Relaxed structures from a DFT study of these cases:
- bis(tert-butylimido)bis(dimethylamido)molybdenum adsorbed on a full inhibitor layer of butanal (bound by butanal → C4H7O* + ½ H2; 5.6 per nm²) on bare TiN(100)
- the reaction Mo(NtBu)2(NMe2)2 → Mo(NtBu)2(NMe2)* + NMe2* (Mo(NtBu)2(NMe2)2 = bis(tert-butylimido)bis(dimethylamido)molybdenum) at a full inhibitor layer of butanal (bound by butanal → C4H7O* + ½ H2; 5.6 per nm²) on bare TiN(100)
- the reaction [C4H7O]* + Mo(NtBu)2(NMe2)2 → NMe2* + [C4H7O]Mo(NtBu)2(NMe2)* (Mo(NtBu)2(NMe2)2 = bis(tert-butylimido)bis(dimethylamido)molybdenum) at a full inhibitor layer of butanal (bound by butanal → C4H7O* + ½ H2; 5.6 per nm²) on bare TiN(100)
- bis(tert-butylimido)bis(dimethylamido)molybdenum adsorbed on a full inhibitor layer of butanal (bound by butanal → C4H7O* + ½ H2; 5.6 per nm²), less one molecule per cell, on bare TiN(100)
- the reaction [C4H7O]* + Mo(NtBu)2(NMe2)2 → NMe2* + [C4H7O]Mo(NtBu)2(NMe2)* (Mo(NtBu)2(NMe2)2 = bis(tert-butylimido)bis(dimethylamido)molybdenum) at a full inhibitor layer of butanal (bound by butanal → C4H7O* + ½ H2; 5.6 per nm²), less one molecule per cell, on bare TiN(100)
- the reaction Mo(NtBu)2(NMe2)2 → Mo(NtBu)2(NMe2)* + NMe2* (Mo(NtBu)2(NMe2)2 = bis(tert-butylimido)bis(dimethylamido)molybdenum) at a full inhibitor layer of butanal (bound by butanal → C4H7O* + ½ H2; 5.6 per nm²), less one molecule per cell, on bare TiN(100)

They can include metastable forms and reference structures, such as a clean host or a free molecule. Learned potentials proposed many of the starting structures, and made any amorphous part.

A slab (C48H93MoN84O9Ti80, net moment 1 μB), relaxed in r2SCAN+rVV10 with the first 80 atoms held:
315
Lattice="13.3585 0 0 0 13.3585 0 0 0 32.5" pbc="T T F"
N 0 0 6
N 6.679 0 6
Ti 4.676 0.668 6
Ti 11.355 0.668 6
N 2.672 1.336 6
N 9.351 1.336 6
Ti 0.668 2.004 6
Ti 7.347 2.004 6
N 5.343 2.672 6
N 12.023 2.672 6
Ti 3.34 3.34 6
Ti 10.019 3.34 6
N 1.336 4.008 6
N 8.015 4.008 6
Ti 6.011 4.676 6
Ti 12.691 4.676 6
N 4.008 5.343 6
N 10.687 5.343 6
Ti 2.004 6.011 6
Ti 8.683 6.011 6
N 0 6.679 6
N 6.679 6.679 6
Ti 4.676 7.347 6
Ti 11.355 7.347 6
N 2.672 8.015 6
N 9.351 8.015 6
Ti 0.668 8.683 6
Ti 7.347 8.683 6
N 5.343 9.351 6
N 12.023 9.351 6
Ti 3.34 10.019 6
Ti 10.019 10.019 6
N 1.336 10.687 6
N 8.015 10.687 6
Ti 6.011 11.355 6
Ti 12.691 11.355 6
N 4.008 12.023 6
N 10.687 12.023 6
Ti 2.004 12.691 6
Ti 8.683 12.691 6
Ti 0 0 8.112
Ti 6.679 0 8.112
N 4.676 0.668 8.112
N 11.355 0.668 8.112
Ti 2.672 1.336 8.112
Ti 9.351 1.336 8.112
N 0.668 2.004 8.112
N 7.347 2.004 8.112
Ti 5.343 2.672 8.112
Ti 12.023 2.672 8.112
N 3.34 3.34 8.112
N 10.019 3.34 8.112
Ti 1.336 4.008 8.112
Ti 8.015 4.008 8.112
N 6.011 4.676 8.112
N 12.691 4.676 8.112
Ti 4.008 5.343 8.112
Ti 10.687 5.343 8.112
N 2.004 6.011 8.112
N 8.683 6.011 8.112
Ti 0 6.679 8.112
Ti 6.679 6.679 8.112
N 4.676 7.347 8.112
N 11.355 7.347 8.112
Ti 2.672 8.015 8.112
Ti 9.351 8.015 8.112
N 0.668 8.683 8.112
N 7.347 8.683 8.112
Ti 5.343 9.351 8.112
Ti 12.023 9.351 8.112
N 3.34 10.019 8.112
N 10.019 10.019 8.112
Ti 1.336 10.687 8.112
Ti 8.015 10.687 8.112
N 6.011 11.355 8.112
N 12.691 11.355 8.112
Ti 4.008 12.023 8.112
Ti 10.687 12.023 8.112
N 2.004 12.691 8.112
N 8.683 12.691 8.112
N 6.681 0 10.231
Ti 4.675 0.654 10.22
Ti 11.375 0.661 10.224
N 2.676 1.338 10.226
N 9.358 1.332 10.239
Ti 0.675 2.005 10.21
Ti 7.357 2.027 10.214
N 5.336 2.669 10.246
N 12.021 2.673 10.226
Ti 3.324 3.369 10.216
Ti 10.006 3.362 10.21
N 1.33 4.008 10.241
Ti 6.014 4.669 10.248
Ti 12.695 4.684 10.211
Ti 2.021 5.991 10.234
Ti 8.702 5.998 10.236
N 0.004 6.685 10.238
Ti 4.666 7.342 10.241
Ti 11.336 7.355 10.225
Ti 0.657 8.69 10.233
Ti 7.353 8.704 10.237
Ti 3.368 10.03 10.224
Ti 10.03 10.001 10.229
N 1.34 10.683 10.234
Ti 6.004 11.335 10.217
Ti 12.686 11.356 10.232
N 10.685 12.019 10.235
Ti 1.989 12.685 10.22
Ti 8.678 12.671 10.217
N 0.002 -0.001 10.266
N 8.013 4.012 10.271
N 4.014 5.345 10.272
N 10.694 5.35 10.259
N 6.686 6.681 10.27
N 2.667 8.016 10.266
N 9.344 8.011 10.274
N 5.347 9.34 10.272
N 12.024 9.35 10.272
N 8.019 10.687 10.268
N 4.008 12.027 10.264
Ti 6.67 0.003 12.204
Ti 2.676 1.332 12.197
Ti 12.027 2.661 12.202
Ti 0.016 6.686 12.22
Ti 1.324 10.694 12.216
Ti 10.7 12.039 12.221
N 4.674 0.679 12.32
N 11.357 0.673 12.34
Ti 9.342 1.326 12.289
N 0.671 1.997 12.305
N 7.329 1.981 12.3
Ti 5.356 2.682 12.304
N 3.311 3.315 12.266
N 10.056 3.338 12.257
N 6.044 4.671 12.335
N 12.688 4.684 12.267
N 8.691 5.977 12.3
Ti 6.663 6.66 12.302
N 4.674 7.32 12.319
N 11.362 7.345 12.311
Ti 2.687 8.023 12.338
N 7.327 8.702 12.291
N 3.326 10.048 12.275
N 10.027 10.031 12.308
N 6.01 11.37 12.305
N 12.693 11.361 12.33
N 2.004 12.695 12.31
N 8.688 12.707 12.313
Ti 3.969 5.328 12.446
N 1.996 6.01 12.366
N 0.674 8.689 12.352
Ti 5.357 9.364 12.445
Ti 8.047 3.989 12.454
Ti 9.367 8.015 12.455
Ti 8.019 10.712 12.535
Ti 4.005 12.051 12.548
Ti 0.006 0.011 12.581
Ti 1.29 3.981 12.566
Ti 10.721 5.338 12.566
Ti 12.027 9.344 12.584
O 9.046 7.899 14.302
O 5.014 9.236 14.346
O 0.064 0.031 14.407
O 8.315 3.556 14.364
O 4.116 4.953 14.361
O 10.837 5.265 14.397
O 11.932 9.288 14.405
O 7.986 10.822 14.364
O 3.99 12.144 14.387
N 1.059 3.955 14.474
H 0.121 5.839 14.586
C 9.223 2.658 14.684
H 8.068 0.878 14.77
C 9.063 1.306 14.805
H 3.758 2.303 14.751
C 4.975 4.035 14.751
C 3.775 9.186 14.766
H 1.487 1.941 14.866
C 4.761 2.695 14.874
H 10.227 3.056 14.853
H 3.356 7.098 14.85
C 7.863 7.808 14.888
C 2.952 8.107 14.907
H 10.104 12.8 14.903
H 5.977 4.395 15.004
H 3.342 10.156 15.019
H 5.749 0.819 15.133
H 11.127 0.847 15.14
H 7.704 5.708 15.139
H 7.382 8.761 15.098
C 0.759 5.174 15.184
H 0.822 7.809 15.188
H 6.77 2.251 15.312
C 7.223 6.676 15.266
C 10.144 0.434 15.378
C 1.324 2.883 15.394
H 1.677 5.709 15.447
H 13.181 11.039 15.449
C 5.792 1.836 15.543
C 7.555 11.25 15.545
H 6.824 12.065 15.517
C 1.659 8.339 15.646
H 1.396 9.401 15.573
C 11.319 9.416 15.583
C 3.692 12.514 15.628
C 10.467 5.488 15.657
H 10.699 10.311 15.677
C 0.041 13.084 15.705
H 2.972 13.336 15.711
H 9.849 6.372 15.791
H 5.176 6.28 15.86
H 2.201 3.103 16.017
H 0.474 2.738 16.081
H 0.195 4.975 16.106
C 6.066 6.799 16.219
C 13.268 11.841 16.175
H 5.793 7.855 16.293
H 0.121 0.588 16.367
H 12.041 7.65 16.434
H 11.419 3.834 16.549
C 11.437 8.541 16.586
H 8.652 9.875 16.649
H 4.897 11.108 16.594
C 10.79 4.711 16.7
C 7.957 10.707 16.702
C 4.2 11.933 16.724
C 10.002 0.252 16.889
C 5.643 1.773 17.062
C 1.781 7.953 17.118
H 2.085 6.908 17.227
H 8.974 13.357 17.155
H 10.653 12.812 17.25
H 10.266 1.177 17.405
H 4.636 1.477 17.357
H 3.683 4.035 17.361
H 6.348 1.055 17.491
H 5.849 2.753 17.498
H 6.631 5.188 17.573
C 6.438 6.264 17.603
H 2.545 8.562 17.608
C 13.158 11.476 17.618
H 8.443 3.731 17.673
H 0.838 8.083 17.653
H 0.476 10.635 17.818
H 12.16 11.054 17.792
H 2.257 2.015 17.884
H 9.823 8.035 17.882
C 10.718 8.676 17.889
H 7.343 6.75 17.977
H 10.346 9.7 18.004
H 6.768 11.948 17.951
C 10.21 4.933 18.059
H 9.703 5.902 18.073
C 7.486 11.128 18.05
C 3.861 12.357 18.114
H 3.147 13.186 18.072
H 5.637 6.443 18.325
H 6.028 9.529 18.271
C 9.211 3.837 18.442
C 3.477 4.361 18.389
H 3.52 5.449 18.414
H 12.674 0.042 18.507
H 9.708 2.871 18.544
H 2.386 10.824 18.523
H 1.041 13.035 18.475
H 8.327 11.524 18.635
C 0.05 12.598 18.613
H 4.754 12.756 18.612
N 2.174 3.892 18.831
H 11.003 4.973 18.815
C 6.865 9.961 18.824
C 2.099 2.445 18.882
H 4.277 3.965 19.028
H 11.971 7.282 18.986
H 7.601 9.167 18.972
H 4.014 10.406 19.049
C 3.297 11.224 18.967
C 11.579 8.298 19.09
H 1.123 2.127 19.245
H 12.436 8.968 19.184
H 8.721 4.063 19.393
H 2.877 2.032 19.54
H 13.347 12.223 19.636
Mo 0.907 5.123 19.68
H 3.7 8.072 19.7
H 6.506 10.277 19.806
H 11.009 8.343 20.021
H 1.42 9.181 20.043
H 3.063 11.567 19.978
N 1.65 6.551 20.373
N 13.042 4.313 20.644
H 10.743 2.973 20.657
C 3.685 7.786 20.753
H 4.269 6.87 20.868
C 1.429 8.846 21.082
H 10.697 5.451 21.238
C 2.241 7.554 21.216
H 12.025 1.941 21.308
H 4.159 8.579 21.336
H 0.399 8.678 21.4
C 11.385 2.799 21.521
H 1.866 9.636 21.698
C 12.239 4.04 21.808
C 11.341 5.247 22.095
H 11.954 6.132 22.279
H 10.755 2.56 22.381
C 2.225 7.073 22.669
H 0.459 2.923 22.787
H 2.759 6.125 22.758
C 13.164 3.771 22.999
H 10.712 5.064 22.97
H 1.198 6.924 23.004
H 0.429 4.644 23.196
H 2.703 7.808 23.322
H 12.579 3.547 23.894

A slab (C48H93MoN84O9Ti80), relaxed in r2SCAN+rVV10 with the first 80 atoms held:
315
Lattice="13.3585 0 0 0 13.3585 0 0 0 32.5" pbc="T T F"
N 0 0 6
N 6.679 0 6
Ti 4.676 0.668 6
Ti 11.355 0.668 6
N 2.672 1.336 6
N 9.351 1.336 6
Ti 0.668 2.004 6
Ti 7.347 2.004 6
N 5.343 2.672 6
N 12.023 2.672 6
Ti 3.34 3.34 6
Ti 10.019 3.34 6
N 1.336 4.008 6
N 8.015 4.008 6
Ti 6.011 4.676 6
Ti 12.691 4.676 6
N 4.008 5.343 6
N 10.687 5.343 6
Ti 2.004 6.011 6
Ti 8.683 6.011 6
N 0 6.679 6
N 6.679 6.679 6
Ti 4.676 7.347 6
Ti 11.355 7.347 6
N 2.672 8.015 6
N 9.351 8.015 6
Ti 0.668 8.683 6
Ti 7.347 8.683 6
N 5.343 9.351 6
N 12.023 9.351 6
Ti 3.34 10.019 6
Ti 10.019 10.019 6
N 1.336 10.687 6
N 8.015 10.687 6
Ti 6.011 11.355 6
Ti 12.691 11.355 6
N 4.008 12.023 6
N 10.687 12.023 6
Ti 2.004 12.691 6
Ti 8.683 12.691 6
Ti 0 0 8.112
Ti 6.679 0 8.112
N 4.676 0.668 8.112
N 11.355 0.668 8.112
Ti 2.672 1.336 8.112
Ti 9.351 1.336 8.112
N 0.668 2.004 8.112
N 7.347 2.004 8.112
Ti 5.343 2.672 8.112
Ti 12.023 2.672 8.112
N 3.34 3.34 8.112
N 10.019 3.34 8.112
Ti 1.336 4.008 8.112
Ti 8.015 4.008 8.112
N 6.011 4.676 8.112
N 12.691 4.676 8.112
Ti 4.008 5.343 8.112
Ti 10.687 5.343 8.112
N 2.004 6.011 8.112
N 8.683 6.011 8.112
Ti 0 6.679 8.112
Ti 6.679 6.679 8.112
N 4.676 7.347 8.112
N 11.355 7.347 8.112
Ti 2.672 8.015 8.112
Ti 9.351 8.015 8.112
N 0.668 8.683 8.112
N 7.347 8.683 8.112
Ti 5.343 9.351 8.112
Ti 12.023 9.351 8.112
N 3.34 10.019 8.112
N 10.019 10.019 8.112
Ti 1.336 10.687 8.112
Ti 8.015 10.687 8.112
N 6.011 11.355 8.112
N 12.691 11.355 8.112
Ti 4.008 12.023 8.112
Ti 10.687 12.023 8.112
N 2.004 12.691 8.112
N 8.683 12.691 8.112
Ti 4.665 0.637 10.216
Ti 11.373 0.662 10.224
N 2.674 1.335 10.233
N 9.358 1.332 10.243
Ti 0.678 2.01 10.225
Ti 7.362 2.02 10.203
N 5.337 2.667 10.242
N 12.019 2.673 10.23
Ti 3.317 3.35 10.219
Ti 10.001 3.361 10.212
Ti 6.036 4.679 10.242
Ti 12.696 4.682 10.223
N 4.016 5.348 10.24
Ti 1.999 5.989 10.231
Ti 8.695 6.006 10.232
N 13.357 6.684 10.239
Ti 4.687 7.364 10.229
Ti 11.341 7.35 10.228
Ti 0.645 8.689 10.233
Ti 7.351 8.694 10.242
Ti 3.37 10.038 10.216
Ti 10.033 10.002 10.227
N 1.34 10.684 10.24
Ti 6.008 11.326 10.213
Ti 12.688 11.357 10.234
N 10.686 12.019 10.236
Ti 1.988 12.692 10.228
Ti 8.681 12.672 10.219
N 6.679 13.353 10.228
N 0.002 0.001 10.271
N 1.331 4.006 10.251
N 8.014 4.011 10.265
N 10.691 5.348 10.259
N 6.688 6.682 10.268
N 2.668 8.018 10.251
N 9.348 8.013 10.271
N 5.348 9.344 10.268
N 12.024 9.351 10.276
N 8.021 10.685 10.267
N 4.006 12.023 10.264
Ti 2.677 1.342 12.218
Ti 5.361 2.674 12.24
Ti 12.027 2.663 12.207
Ti 4.009 5.326 12.228
Ti 0 6.683 12.234
Ti 1.332 10.687 12.225
Ti 10.693 12.038 12.221
Ti 6.673 13.356 12.197
N 4.676 0.675 12.32
N 11.349 0.676 12.342
Ti 9.334 1.332 12.296
N 0.67 2.01 12.335
N 7.326 1.976 12.277
N 3.346 3.333 12.342
N 10.048 3.335 12.271
N 12.673 4.678 12.274
N 2.014 6.01 12.347
N 8.685 5.984 12.268
Ti 6.68 6.657 12.346
N 4.678 7.319 12.324
N 11.361 7.345 12.325
Ti 2.683 8.029 12.266
N 7.333 8.706 12.282
N 3.331 10.025 12.289
N 10.033 10.03 12.314
N 6.013 11.369 12.294
N 12.695 11.362 12.337
N 2.007 12.693 12.321
N 8.684 12.704 12.319
Ti 8.008 3.989 12.432
N 6.008 4.666 12.398
Ti 9.383 8.023 12.444
N 0.677 8.684 12.359
Ti 5.342 9.346 12.478
Ti 8.013 10.705 12.53
Ti 4.006 12.024 12.535
Ti 13.356 0.006 12.56
Ti 1.329 4.024 12.559
Ti 10.683 5.325 12.551
Ti 12.034 9.351 12.584
O 8.206 3.579 14.346
O 9.069 7.925 14.308
O 5.108 9.308 14.347
O 10.635 5.32 14.381
H 3.126 7.538 14.44
O 11.97 9.335 14.434
O 7.979 10.787 14.366
O 3.99 12.091 14.381
O 13.356 13.335 14.41
N 1.005 4.202 14.462
H 5.286 1.622 14.559
C 9.098 2.685 14.698
H 12.912 5.727 14.665
H 1.255 6.277 14.664
H 7.878 0.969 14.808
C 8.9 1.342 14.839
H 3.329 3.203 14.814
H 7.823 5.644 14.783
C 7.848 7.741 14.772
H 0.804 2.155 14.908
H 10.107 3.074 14.882
C 7.233 6.539 14.927
C 0.582 5.482 14.985
H 7.323 8.657 15.038
H 9.873 12.808 15.038
H 5.819 3.261 15.068
H 5.075 6.665 15.095
C 3.022 8.423 15.082
C 4.058 9.286 15.145
H 10.949 0.828 15.196
H 12.708 3.118 15.23
C 0.459 3.124 15.258
C 5.242 2.378 15.358
H 10.571 10.45 15.441
H 13.065 11.555 15.387
H 2.511 13.083 15.393
C 9.951 0.463 15.454
H 0.929 8.621 15.468
C 7.595 11.269 15.54
H 6.979 12.174 15.498
C 3.508 12.643 15.488
C 13.277 12.618 15.529
C 10.605 5.867 15.597
C 11.349 9.69 15.558
C 3.788 2.72 15.681
H 3.057 5.297 15.718
C 5.947 6.419 15.712
H 11.128 6.82 15.679
H 3.238 1.788 15.843
H 4.067 10.061 15.91
H 5.82 5.374 16.003
C 1.858 8.443 16.027
H 0.568 5.488 16.083
H 5.763 1.925 16.207
H 0.747 3.242 16.312
H 9.4 4.427 16.547
H 1.755 7.454 16.482
C 3.236 4.893 16.714
C 9.969 5.346 16.654
H 6.065 8.35 16.7
H 8.523 9.797 16.675
C 7.929 10.706 16.709
H 5.131 12.176 16.716
C 4.158 12.659 16.661
H 12.397 8.397 16.816
C 11.631 9.168 16.76
H 2.048 10.486 16.759
C 0.093 13.121 16.76
H 0.299 0.826 16.871
C 3.606 3.617 16.859
C 9.807 0.388 16.973
C 5.918 7.301 16.959
C 1.979 9.466 17.144
H 8.776 0.169 17.255
H 10.087 1.344 17.425
H 10.448 12.965 17.384
H 4.961 7.217 17.475
H 2.618 0.321 17.714
O 3.029 5.789 17.685
H 6.712 7.012 17.653
H 2.868 9.272 17.753
H 1.105 9.413 17.795
H 12.885 11.345 17.753
H 3.775 3.223 17.86
H 10.588 6.906 17.941
H 6.979 12.163 17.942
C 3.644 13.337 17.888
C 9.955 6.017 17.986
C 10.937 9.546 18.037
H 10.666 10.608 18.017
C 0.066 12.266 17.986
H 4.236 0.885 18.079
H 6.132 3.345 18.067
H 9.986 9.005 18.129
C 7.549 11.233 18.051
H 8.94 6.376 18.21
H 1.086 11.95 18.238
H 7.265 4.67 18.34
H 5.793 10.005 18.412
H 8.458 11.501 18.607
H 1.239 2.694 18.676
H 0.226 4.14 18.693
C 6.824 3.777 18.789
C 6.755 10.224 18.88
H 7.62 3.056 18.992
H 11.449 4.789 18.964
H 7.299 9.28 18.964
H 3.151 11.528 18.991
H 11.835 13.335 19.033
C 10.418 5.108 19.123
C 3.708 12.457 19.136
H 9.8 4.208 19.179
C 12.839 12.948 19.218
C 0.525 3.265 19.274
H 12.021 8.171 19.315
C 11.773 9.236 19.276
H 12.714 9.79 19.277
H 4.742 12.188 19.366
H 0.108 0.43 19.521
H 13 2.651 19.462
Mo 3.425 5.699 19.584
N 5.061 5.096 19.771
H 6.57 10.598 19.89
H 4.796 2.398 19.999
H 3.294 12.973 20.006
C 6.087 4.133 20.088
H 10.359 5.614 20.089
H 12.787 12.254 20.06
H 11.232 9.486 20.191
N 2.195 4.659 20.255
N 3.302 7.491 20.343
H 1.897 9.05 20.342
H 4.315 9.326 20.333
H 1.203 7.424 20.444
H 5.359 7.894 20.377
C 1.175 3.706 20.593
H 7.484 5.699 20.629
H 2.512 2.006 20.681
C 5.477 2.875 20.707
C 4.426 8.315 20.745
C 2.033 8.049 20.773
H 6.259 2.158 20.97
H 13.066 5.258 20.967
C 7.059 4.796 21.072
C 1.775 2.499 21.316
H 7.877 4.113 21.316
C 0.14 4.401 21.486
H 0.992 1.779 21.567
H 4.911 3.126 21.606
H 12.692 3.71 21.743
H 4.479 8.406 21.839
H 1.989 8.142 21.867
H 6.542 5.07 21.993
H 2.269 2.812 22.238
H 0.609 4.752 22.406
